Relaxed structures: P63/mmc BaAgSb(0001) on P-3m1 HfSe2(0001)

4 cells of BaAgSb(0001) on 7 of HfSe2(0001), with [2-1-10] along [5-4-10]; the film is strained by +2.5% and +2.5% in the plane and −2.0% along its normal. The learned potential PET-MAD placed the film on the substrate, for up to three pairs of terminations. DFT then relaxed up to 6 Å on each side of the interface, with the rest of the substrate held and the rest of the film rigid, and the same atoms of each slab alone.

The strained slab of P63/mmc BaAgSb(0001) alone (20 Ag, 20 Ba and 20 Sb atoms), relaxed in r2SCAN+rVV10:
60
Lattice="-1.8774 9.7552 0 -7.5095 -6.5034 0 0 0 35.84" pbc="T T F"
Ba -7.959 -2.004 7.056
Ba -8.897 2.874 7.056
Ag -2.502 -0.954 8.805
Sb -1.504 1.762 8.751
Ag -3.441 3.924 8.806
Sb -2.443 6.639 8.752
Ag -6.145 -4.188 9.032
Sb -5.261 -1.493 8.975
Ag -7.084 0.689 9.033
Sb -6.2 3.385 8.976
Ba -4.289 1.227 11.09
Ba -5.228 6.105 11.091
Ba -8.085 -2.031 11.202
Ba -9.024 2.847 11.202
Sb -6.19 -4.194 13.406
Ag -5.251 -1.485 13.406
Sb -2.435 -0.943 13.406
Sb -7.129 0.683 13.406
Ag -1.496 1.767 13.406
Ag -6.19 3.393 13.406
Sb -3.374 3.935 13.406
Ag -2.435 6.645 13.406
Ba -8.067 -2.027 15.663
Ba -4.313 1.225 15.663
Ba -9.006 2.851 15.663
Ba -5.251 6.103 15.663
Ag -6.19 -4.194 17.92
Sb -5.251 -1.485 17.92
Ag -2.435 -0.943 17.92
Ag -7.129 0.683 17.92
Sb -1.496 1.767 17.92
Sb -6.19 3.393 17.92
Ag -3.374 3.935 17.92
Sb -2.435 6.645 17.92
Ba -8.067 -2.027 20.176
Ba -4.313 1.225 20.176
Ba -9.006 2.851 20.176
Ba -5.251 6.103 20.176
Sb -6.19 -4.194 22.433
Ag -5.251 -1.485 22.433
Sb -2.435 -0.943 22.433
Sb -7.129 0.683 22.433
Ag -1.496 1.767 22.433
Ag -6.19 3.393 22.433
Sb -3.374 3.935 22.433
Ag -2.435 6.645 22.433
Ba -8.041 -2.019 24.746
Ba -4.338 1.22 24.658
Ba -8.98 2.858 24.746
Ba -5.277 6.097 24.658
Ag -2.372 -0.93 26.791
Ag -3.311 3.948 26.791
Sb -1.51 1.766 26.877
Sb -2.449 6.643 26.877
Ag -6.272 -4.207 27.033
Ag -7.211 0.671 27.033
Sb -5.246 -1.48 27.082
Sb -6.184 3.397 27.082
Ba -4.194 1.252 28.809
Ba -5.132 6.13 28.809
